Relaxed structures from a DFT study of Si on Mo's site at the ⟨100⟩ edge dislocation in Mo (Im-3m)

They can include metastable forms and reference structures, such as a clean host or a free molecule. Learned potentials proposed many of the starting structures, and made any amorphous part.

The defect in the dipole's cell (Mo587Si), relaxed in PBEsol with the first 380 atoms held:
588
Lattice="33.1361 0 0 0.0801 30.9729 2.2131 0 0 8.8525" pbc="T T T"
Mo 2.434 0.115 2.214
Mo 15.677 0.063 2.215
Mo 5.752 0.269 2.214
Mo 12.323 0.321 2.215
Mo 9.05 0.395 2.215
Mo 23.997 1.814 2.214
Mo 20.755 1.873 2.214
Mo 27.247 1.895 2.215
Mo 30.522 2.029 2.214
Mo 17.471 2.063 2.214
Mo 0.67 2.172 2.214
Mo 3.99 2.324 2.214
Mo 14.122 2.3 2.215
Mo 7.349 2.524 2.214
Mo 10.694 2.629 2.215
Mo 22.416 4.029 2.215
Mo 25.617 4.036 2.215
Mo 19.206 4.133 2.215
Mo 28.83 4.128 2.214
Mo 15.973 4.303 2.215
Mo 32.056 4.253 2.214
Mo 2.166 4.386 2.214
Mo 5.458 4.538 2.214
Mo 12.685 4.525 2.216
Mo 8.857 4.796 2.215
Mo 24.039 6.228 2.215
Mo 20.884 6.273 2.215
Mo 27.196 6.273 2.215
Mo 17.724 6.394 2.215
Mo 30.359 6.372 2.214
Mo 0.39 6.494 2.215
Mo 3.573 6.622 2.215
Mo 11.289 6.626 2.218
Mo 14.548 6.554 2.215
Mo 6.757 6.777 2.215
Mo 19.416 8.543 2.215
Mo 22.511 8.459 2.215
Mo 25.614 8.457 2.215
Mo 28.721 8.528 2.214
Mo 31.82 8.642 2.214
Mo 16.344 8.687 2.215
Mo 1.76 8.773 2.214
Mo 13.34 8.846 2.216
Mo 4.787 8.926 2.214
Mo 7.712 9.121 2.216
Mo 10.466 9.086 2.216
Mo 21.018 10.728 2.215
Mo 24.078 10.677 2.214
Mo 27.144 10.715 2.214
Mo 30.202 10.817 2.214
Mo 17.98 10.856 2.215
Mo 0.104 10.951 2.214
Mo 14.979 11.032 2.215
Mo 3.113 11.105 2.214
Mo 12.019 11.245 2.215
Mo 6.087 11.284 2.215
Mo 9.059 11.44 2.216
Mo 31.664 13.139 2.214
Mo 1.531 13.295 2.214
Mo 13.554 13.409 2.215
Mo 4.524 13.46 2.214
Mo 7.526 13.598 2.215
Mo 10.556 13.59 2.215
Mo 33.128 15.487 2.214
Mo 2.993 15.645 2.214
Mo 6.005 15.781 2.215
Mo 9.036 15.83 2.215
Mo 12.066 15.757 2.214
Mo 1.456 17.835 2.215
Mo 4.477 17.969 2.215
Mo 10.555 18.044 2.214
Mo 7.514 18.054 2.215
Mo 2.918 20.157 2.215
Mo 5.977 20.26 2.215
Mo 9.043 20.297 2.214
Mo 1.3 22.333 2.214
Mo 4.4 22.446 2.214
Mo 7.506 22.517 2.214
Mo 10.61 22.515 2.213
Mo 2.761 24.602 2.214
Mo 5.925 24.702 2.214
Mo 9.081 24.747 2.214
Mo 1.064 26.721 2.214
Mo 4.29 26.847 2.214
Mo 7.504 26.938 2.214
Mo 10.705 26.945 2.214
Mo 32.45 28.802 2.214
Mo 2.599 28.945 2.214
Mo 5.874 29.08 2.214
Mo 12.366 29.101 2.214
Mo 9.124 29.161 2.214
Mo 30.687 30.859 2.214
Mo 0.778 0.038 4.427
Mo 4.091 0.192 4.427
Mo 13.983 0.196 4.428
Mo 7.407 0.346 4.428
Mo 10.68 0.395 4.428
Mo 22.375 1.824 4.427
Mo 25.617 1.842 4.427
Mo 19.115 1.961 4.427
Mo 28.881 1.958 4.428
Mo 32.161 2.1 4.427
Mo 2.322 2.247 4.427
Mo 15.801 2.174 4.428
Mo 5.661 2.414 4.427
Mo 12.339 2.514 4.428
Mo 9 2.595 4.428
Mo 24.013 4.018 4.428
Mo 20.811 4.069 4.428
Mo 27.222 4.077 4.428
Mo 17.583 4.215 4.428
Mo 30.44 4.188 4.428
Mo 0.538 4.319 4.428
Mo 14.342 4.405 4.428
Mo 3.791 4.456 4.427
Mo 7.144 4.661 4.428
Mo 10.455 4.899 4.429
Mo 22.459 6.238 4.428
Mo 25.615 6.241 4.428
Mo 19.301 6.326 4.428
Mo 28.774 6.317 4.427
Mo 31.938 6.432 4.428
Mo 16.128 6.475 4.428
Mo 1.97 6.557 4.427
Mo 12.932 6.615 4.43
Mo 5.148 6.69 4.428
Mo 8.415 6.878 4.427
Mo 24.06 8.447 4.428
Mo 20.96 8.493 4.428
Mo 27.167 8.486 4.428
Mo 17.872 8.609 4.428
Mo 30.271 8.582 4.427
Mo 0.225 8.705 4.427
Mo 3.281 8.844 4.428
Mo 14.824 8.769 4.429
Mo 11.86 8.926 4.429
Mo 6.259 9.002 4.428
Mo 9.098 9.301 4.43
Mo 22.546 10.692 4.428
Mo 25.611 10.685 4.427
Mo 19.496 10.786 4.428
Mo 28.675 10.76 4.427
Mo 16.474 10.94 4.428
Mo 31.725 10.88 4.427
Mo 1.613 11.026 4.427
Mo 13.495 11.123 4.428
Mo 4.602 11.191 4.428
Mo 7.555 11.398 4.428
Mo 10.557 11.389 4.429
Mo 30.156 13.068 4.427
Mo 0.031 13.216 4.427
Mo 15.046 13.31 4.428
Mo 3.028 13.378 4.427
Mo 6.022 13.54 4.428
Mo 12.062 13.508 4.428
Mo 9.043 13.622 4.428
Mo 31.628 15.407 4.428
Mo 1.492 15.567 4.427
Mo 4.498 15.715 4.428
Mo 7.518 15.821 4.428
Mo 10.553 15.811 4.428
Mo 33.089 17.759 4.428
Mo 2.965 17.906 4.428
Mo 5.994 18.022 4.428
Mo 12.071 18.002 4.427
Mo 9.035 18.062 4.428
Mo 1.396 20.094 4.428
Mo 4.446 20.214 4.428
Mo 7.51 20.289 4.427
Mo 10.575 20.283 4.427
Mo 2.85 22.392 4.428
Mo 5.954 22.488 4.427
Mo 9.06 22.527 4.427
Mo 1.182 24.542 4.427
Mo 4.346 24.657 4.427
Mo 7.506 24.734 4.427
Mo 10.661 24.736 4.427
Mo 32.583 26.655 4.427
Mo 2.68 26.786 4.427
Mo 5.898 26.898 4.427
Mo 12.31 26.905 4.427
Mo 9.107 26.956 4.427
Mo 30.798 28.727 4.428
Mo 0.96 28.874 4.427
Mo 4.24 29.016 4.427
Mo 14.005 29.014 4.428
Mo 7.503 29.132 4.427
Mo 10.745 29.151 4.428
Mo 29.029 30.782 4.428
Mo 32.342 30.936 4.427
Mo 2.434 0.115 6.641
Mo 15.677 0.063 6.641
Mo 5.753 0.269 6.64
Mo 12.323 0.321 6.641
Mo 9.05 0.395 6.641
Mo 23.997 1.814 6.641
Mo 20.755 1.873 6.64
Mo 27.247 1.895 6.641
Mo 30.522 2.029 6.641
Mo 17.471 2.063 6.641
Mo 0.67 2.172 6.641
Mo 3.99 2.324 6.64
Mo 14.122 2.3 6.641
Mo 7.349 2.524 6.641
Mo 10.694 2.629 6.641
Mo 22.416 4.029 6.641
Mo 25.617 4.036 6.641
Mo 19.206 4.133 6.641
Mo 28.83 4.128 6.641
Mo 15.973 4.303 6.641
Mo 32.056 4.253 6.641
Mo 2.166 4.386 6.641
Mo 5.458 4.538 6.64
Mo 12.685 4.525 6.642
Mo 8.857 4.797 6.641
Mo 24.039 6.228 6.641
Mo 20.884 6.273 6.641
Mo 27.196 6.273 6.641
Mo 17.724 6.394 6.641
Mo 30.359 6.372 6.64
Mo 0.39 6.494 6.641
Mo 3.573 6.622 6.641
Mo 11.289 6.626 6.643
Mo 14.548 6.554 6.642
Mo 6.757 6.777 6.641
Mo 19.416 8.543 6.641
Mo 22.511 8.459 6.641
Mo 25.614 8.457 6.641
Mo 28.721 8.528 6.641
Mo 31.82 8.642 6.64
Mo 16.344 8.687 6.642
Mo 1.76 8.773 6.64
Mo 13.34 8.846 6.643
Mo 4.787 8.926 6.641
Mo 7.712 9.121 6.642
Mo 10.466 9.086 6.643
Mo 21.018 10.728 6.641
Mo 24.078 10.677 6.641
Mo 27.144 10.715 6.64
Mo 30.202 10.817 6.64
Mo 17.98 10.856 6.641
Mo 0.104 10.951 6.64
Mo 14.979 11.032 6.641
Mo 3.113 11.105 6.64
Mo 12.019 11.245 6.641
Mo 6.087 11.284 6.641
Mo 9.059 11.44 6.642
Mo 31.664 13.139 6.64
Mo 1.531 13.295 6.64
Mo 13.554 13.409 6.641
Mo 4.524 13.46 6.64
Mo 7.526 13.598 6.641
Mo 10.556 13.59 6.641
Mo 33.128 15.487 6.64
Mo 2.993 15.645 6.641
Mo 6.005 15.781 6.641
Mo 9.036 15.83 6.641
Mo 12.066 15.757 6.641
Mo 1.456 17.835 6.641
Mo 4.477 17.969 6.641
Mo 10.555 18.044 6.64
Mo 7.514 18.054 6.641
Mo 2.918 20.157 6.641
Mo 5.977 20.26 6.641
Mo 9.043 20.297 6.64
Mo 1.3 22.333 6.641
Mo 4.4 22.446 6.641
Mo 7.506 22.517 6.64
Mo 10.61 22.515 6.64
Mo 2.761 24.602 6.641
Mo 5.925 24.702 6.64
Mo 9.081 24.747 6.64
Mo 1.064 26.721 6.64
Mo 4.29 26.847 6.64
Mo 7.504 26.938 6.64
Mo 10.705 26.945 6.64
Mo 32.45 28.802 6.641
Mo 2.599 28.945 6.64
Mo 5.874 29.08 6.64
Mo 12.366 29.101 6.641
Mo 9.124 29.161 6.64
Mo 30.687 30.859 6.641
Mo 0.778 0.038 8.854
Mo 4.091 0.192 8.854
Mo 13.983 0.196 8.854
Mo 7.407 0.346 8.854
Mo 10.68 0.395 8.855
Mo 22.375 1.824 8.854
Mo 25.617 1.842 8.854
Mo 19.115 1.961 8.854
Mo 28.881 1.958 8.855
Mo 32.161 2.1 8.854
Mo 2.322 2.247 8.854
Mo 15.801 2.174 8.855
Mo 5.661 2.414 8.854
Mo 12.339 2.514 8.855
Mo 9 2.595 8.855
Mo 24.013 4.018 8.855
Mo 20.811 4.069 8.854
Mo 27.222 4.077 8.854
Mo 17.583 4.215 8.854
Mo 30.44 4.188 8.854
Mo 0.538 4.319 8.854
Mo 14.341 4.405 8.855
Mo 3.791 4.456 8.854
Mo 7.144 4.661 8.855
Mo 10.456 4.897 8.856
Mo 22.459 6.238 8.855
Mo 25.615 6.241 8.855
Mo 19.301 6.326 8.855
Mo 28.774 6.317 8.854
Mo 31.938 6.432 8.855
Mo 16.128 6.475 8.855
Mo 1.97 6.557 8.854
Mo 12.932 6.615 8.857
Mo 5.148 6.69 8.855
Mo 8.415 6.878 8.854
Mo 24.06 8.447 8.855
Mo 20.96 8.493 8.855
Mo 27.167 8.486 8.854
Mo 17.872 8.609 8.855
Mo 30.271 8.582 8.854
Mo 0.225 8.705 8.854
Mo 3.281 8.844 8.854
Mo 14.824 8.769 8.856
Mo 11.86 8.926 8.856
Mo 6.259 9.002 8.855
Mo 9.098 9.301 8.856
Mo 22.546 10.692 8.854
Mo 25.611 10.685 8.854
Mo 19.496 10.786 8.855
Mo 28.675 10.76 8.854
Mo 16.474 10.94 8.855
Mo 31.725 10.88 8.854
Mo 1.613 11.026 8.854
Mo 13.495 11.123 8.855
Mo 4.602 11.192 8.854
Mo 7.555 11.398 8.854
Mo 10.557 11.389 8.855
Mo 30.156 13.068 8.854
Mo 0.031 13.216 8.854
Mo 15.046 13.31 8.855
Mo 3.028 13.378 8.854
Mo 6.022 13.54 8.855
Mo 12.062 13.508 8.855
Mo 9.043 13.622 8.855
Mo 31.628 15.407 8.854
Mo 1.492 15.567 8.854
Mo 4.498 15.715 8.855
Mo 7.518 15.821 8.855
Mo 10.553 15.811 8.854
Mo 33.089 17.759 8.855
Mo 2.965 17.906 8.854
Mo 5.994 18.022 8.855
Mo 12.071 18.002 8.854
Mo 9.035 18.062 8.854
Mo 1.396 20.094 8.855
Mo 4.446 20.214 8.854
Mo 7.51 20.289 8.854
Mo 10.575 20.283 8.854
Mo 2.85 22.392 8.854
Mo 5.954 22.488 8.854
Mo 9.06 22.527 8.854
Mo 1.182 24.542 8.854
Mo 4.346 24.657 8.854
Mo 7.506 24.734 8.854
Mo 10.661 24.736 8.853
Mo 32.583 26.655 8.854
Mo 2.68 26.786 8.854
Mo 5.898 26.898 8.854
Mo 12.31 26.905 8.854
Mo 9.107 26.956 8.854
Mo 30.798 28.727 8.854
Mo 0.96 28.874 8.854
Mo 4.24 29.016 8.854
Mo 14.005 29.014 8.854
Mo 7.503 29.132 8.854
Mo 10.745 29.151 8.854
Mo 29.029 30.782 8.854
Mo 32.342 30.936 8.854
Mo 22.571 12.929 2.214
Mo 25.612 12.927 2.214
Mo 19.541 13.029 2.215
Mo 28.644 13.013 2.214
Mo 16.538 13.207 2.215
Mo 24.094 15.144 2.214
Mo 21.058 15.2 2.214
Mo 27.119 15.209 2.214
Mo 30.128 15.338 2.214
Mo 18.049 15.367 2.214
Mo 15.06 15.578 2.214
Mo 22.57 17.357 2.214
Mo 25.59 17.401 2.214
Mo 19.557 17.518 2.213
Mo 28.583 17.539 2.215
Mo 31.581 17.686 2.215
Mo 16.579 17.754 2.213
Mo 13.58 17.937 2.214
Mo 21.084 19.633 2.213
Mo 24.049 19.551 2.213
Mo 26.99 19.749 2.214
Mo 18.139 19.917 2.213
Mo 29.98 19.883 2.215
Mo 33.006 20.025 2.215
Mo 15.141 20.118 2.213
Mo 12.104 20.249 2.214
Si 22.582 21.677 2.213
Mo 25.248 21.977 2.214
Mo 19.861 22.077 2.212
Mo 28.269 22.075 2.215
Mo 31.338 22.203 2.214
Mo 16.81 22.279 2.213
Mo 13.717 22.435 2.214
Mo 21.905 24.115 2.211
Mo 26.347 24.256 2.214
Mo 18.611 24.394 2.213
Mo 29.547 24.353 2.214
Mo 32.728 24.477 2.214
Mo 15.421 24.579 2.213
Mo 12.244 24.703 2.214
Mo 23.922 26.06 2.216
Mo 20.593 26.363 2.213
Mo 27.708 26.45 2.215
Mo 30.956 26.585 2.214
Mo 17.207 26.653 2.213
Mo 13.935 26.839 2.214
Mo 22.397 28.407 2.214
Mo 25.728 28.41 2.215
Mo 19.035 28.655 2.214
Mo 29.142 28.656 2.215
Mo 15.666 28.903 2.214
Mo 24.073 30.57 2.214
Mo 20.791 30.677 2.214
Mo 27.358 30.697 2.215
Mo 17.447 30.901 2.214
Mo 24.092 12.914 4.427
Mo 21.054 12.966 4.428
Mo 27.13 12.96 4.428
Mo 18.036 13.108 4.429
Mo 22.575 15.158 4.428
Mo 25.608 15.17 4.426
Mo 19.552 15.277 4.426
Mo 28.623 15.274 4.427
Mo 16.556 15.479 4.428
Mo 13.565 15.675 4.428
Mo 21.058 17.429 4.429
Mo 24.084 17.359 4.428
Mo 27.089 17.469 4.425
Mo 18.069 17.64 4.425
Mo 30.084 17.611 4.428
Mo 15.082 17.853 4.427
Mo 22.565 19.555 4.422
Mo 25.529 19.646 4.432
Mo 19.608 19.798 4.435
Mo 28.491 19.81 4.425
Mo 16.642 20.029 4.423
Mo 31.493 19.955 4.427
Mo 13.624 20.192 4.427
Mo 23.93 21.811 4.388
Mo 21.241 21.914 4.416
Mo 26.795 22.012 4.411
Mo 29.809 22.136 4.424
Mo 18.304 22.181 4.414
Mo 32.886 22.268 4.427
Mo 15.254 22.366 4.422
Mo 12.164 22.485 4.427
Mo 20.225 24.278 4.427
Mo 24.691 24.26 4.449
Mo 27.965 24.294 4.428
Mo 31.146 24.414 4.428
Mo 17.028 24.492 4.424
Mo 13.834 24.651 4.427
Mo 22.302 26.211 4.422
Mo 26.054 26.359 4.428
Mo 18.876 26.536 4.421
Mo 29.344 26.52 4.428
Mo 15.563 26.754 4.425
Mo 24.084 28.335 4.423
Mo 20.737 28.51 4.421
Mo 27.471 28.569 4.428
Mo 17.349 28.783 4.427
Mo 22.441 30.6 4.427
Mo 25.71 30.61 4.429
Mo 19.126 30.785 4.428
Mo 22.572 12.927 6.641
Mo 25.612 12.927 6.64
Mo 19.542 13.03 6.641
Mo 28.645 13.011 6.64
Mo 16.537 13.206 6.641
Mo 24.092 15.149 6.64
Mo 21.061 15.204 6.64
Mo 27.116 15.215 6.64
Mo 30.125 15.339 6.641
Mo 18.053 15.372 6.64
Mo 15.064 15.579 6.64
Mo 22.57 17.387 6.64
Mo 25.59 17.409 6.64
Mo 19.559 17.531 6.64
Mo 28.586 17.539 6.641
Mo 31.583 17.686 6.641
Mo 16.576 17.755 6.639
Mo 13.579 17.936 6.64
Mo 24.063 19.562 6.64
Mo 21.078 19.656 6.639
Mo 27.009 19.737 6.641
Mo 18.13 19.924 6.639
Mo 29.988 19.882 6.641
Mo 33.009 20.025 6.642
Mo 15.136 20.118 6.639
Mo 12.102 20.248 6.64
Mo 22.619 21.748 6.638
Mo 25.36 21.926 6.641
Mo 19.77 22.089 6.638
Mo 28.296 22.069 6.641
Mo 31.34 22.202 6.641
Mo 16.784 22.282 6.638
Mo 13.714 22.435 6.64
Mo 21.841 24.171 6.637
Mo 26.344 24.25 6.641
Mo 29.546 24.349 6.641
Mo 18.603 24.401 6.639
Mo 32.728 24.477 6.64
Mo 15.417 24.579 6.639
Mo 12.244 24.704 6.64
Mo 23.902 26.082 6.641
Mo 20.552 26.395 6.639
Mo 27.707 26.449 6.641
Mo 30.958 26.586 6.641
Mo 17.195 26.655 6.64
Mo 13.933 26.84 6.641
Mo 22.393 28.409 6.64
Mo 25.725 28.405 6.641
Mo 19.033 28.655 6.64
Mo 29.141 28.656 6.641
Mo 15.669 28.902 6.641
Mo 24.073 30.569 6.64
Mo 20.79 30.677 6.64
Mo 27.358 30.697 6.641
Mo 17.444 30.903 6.641
Mo 25.529 19.646 8.849
Mo 19.608 19.798 8.843
Mo 20.225 24.278 8.85
Mo 24.69 24.26 8.834
Mo 24.092 12.914 8.853
Mo 21.054 12.966 8.853
Mo 27.13 12.96 8.852
Mo 18.036 13.108 8.853
Mo 22.575 15.159 8.853
Mo 25.608 15.17 8.855
Mo 19.553 15.278 8.855
Mo 28.623 15.275 8.854
Mo 16.556 15.479 8.853
Mo 13.565 15.676 8.853
Mo 21.058 17.429 8.85
Mo 24.084 17.36 8.853
Mo 27.089 17.469 8.855
Mo 18.069 17.64 8.855
Mo 30.084 17.611 8.854
Mo 15.082 17.853 8.853
Mo 22.565 19.554 8.857
Mo 28.491 19.81 8.857
Mo 16.641 20.029 8.855
Mo 31.493 19.955 8.855
Mo 13.624 20.191 8.853
Mo 23.93 21.811 8.892
Mo 21.242 21.914 8.859
Mo 26.795 22.012 8.871
Mo 29.809 22.136 8.858
Mo 18.304 22.181 8.862
Mo 32.886 22.268 8.855
Mo 15.255 22.366 8.857
Mo 12.164 22.486 8.853
Mo 27.964 24.294 8.853
Mo 31.146 24.414 8.853
Mo 17.028 24.492 8.855
Mo 13.834 24.651 8.853
Mo 22.304 26.211 8.855
Mo 26.053 26.359 8.854
Mo 18.876 26.536 8.858
Mo 29.344 26.52 8.854
Mo 15.563 26.754 8.855
Mo 24.084 28.334 8.857
Mo 20.737 28.51 8.858
Mo 27.471 28.569 8.855
Mo 17.349 28.783 8.853
Mo 22.441 30.6 8.853
Mo 25.71 30.61 8.852
Mo 19.126 30.786 8.853
